Trigonal SnGe2O6 from first principles

SnGe2O6 was derived from ZrGe2O6 (P-31m; itself a constructed crystal) by replacing Zr by Sn.

Method
Structure relaxed by r2SCAN in the program VASP. Also run on that structure: the hybrid HSE06 (VASP). Relaxed separately: PBEsol (VASP).

Computing times, on virtual CPUs of a shared AMD EPYC server
Method | k-points | One run
r2SCAN (VASP) | 8×8×7 | 4.5 min on 1 CPU
PBEsol (VASP) | 8×8×7 | 1.9 min on 1 CPU
TPSS (VASP) | 8×8×7 | 3.1 min on 2 CPUs
TASK (VASP) | 8×8×7 | 3.7 min on 1 CPU
HSE06 (VASP) | 8×8×8 | 52 min on 16 CPUs
RS-DDH (VASP) | 5×5×4 | 9 min on 16 CPUs
HSE06+BSE (VASP) | 6×6×6 | 12 min on 16 CPUs
One run is the wall time to compute the 9-atom cell from scratch, at fixed geometry with those k-points, plus any analysis of its bands, orbitals and charges, which differs between methods. HSE06 (VASP) takes its exact exchange from every second k-point along each axis. One run of RS-DDH (VASP) leaves out the run for its permittivity. The time of a method with +BSE in its name includes its semilocal bands and screening, but not the run whose gap it borrows.

Structure
The crystal is trigonal (P-31m). Its primitive cell in JSON:
{"lattice_angstrom": [[4.8819, 0.0, 0.0], [-2.441, 4.2279, 0.0], [0.0, 0.0, 4.4295]], "species": ["O", "O", "O", "O", "O", "O", "Ge", "Ge", "Sn"], "fractional": [[0.3527, 0.0, 0.2684], [0.6473, 0.0, 0.7316], [0.0, 0.3527, 0.2684], [0.0, 0.6473, 0.7316], [0.6473, 0.6473, 0.2684], [0.3527, 0.3527, 0.7316], [0.3333, 0.6667, 0.5], [0.6667, 0.3333, 0.5], [0.0, 0.0, 0.0]]}

Sn has 6 O at 2.09 Å; Ge has 6 O at 1.89 Å.

Properties
Property | r2SCAN | HSE06 | PBEsol
Band gap (eV) | 2.29 | 3.42 | 1.43
Formation energy (eV/atom) | −1.856 | n/a | −1.764
Volume per atom (Å³) | 10.16 | n/a | 10.23
Bulk modulus (GPa) | 232 | n/a | 212
Harmonic-mean electron mass (m_e) | 0.224 | n/a | 0.193
Shear modulus (GPa) | 129 | n/a | 115

In r2SCAN the gap is nearly direct; the valence edge is mainly O p; the conduction edge is mainly Sn s, O s and Ge s. Excitons were added by the Bethe-Salpeter equation (HSE06+BSE, in VASP), on r2SCAN bands moved rigidly to the gap of HSE06. The equation's k-mesh and limited bands can put its refractive index 5% off, or 10% near the absorption edge. HSE06's gap is often 1 to 3 eV too narrow in a wide-gap crystal, and about 1 eV in a thin film, which puts the excitons too low by as much, and an index up to 15% too high. In HSE06+BSE, the mean refractive index at 589 nm is 2.08.

Stability
At 0 K, PBEsol finds no imaginary vibration at the zone centre.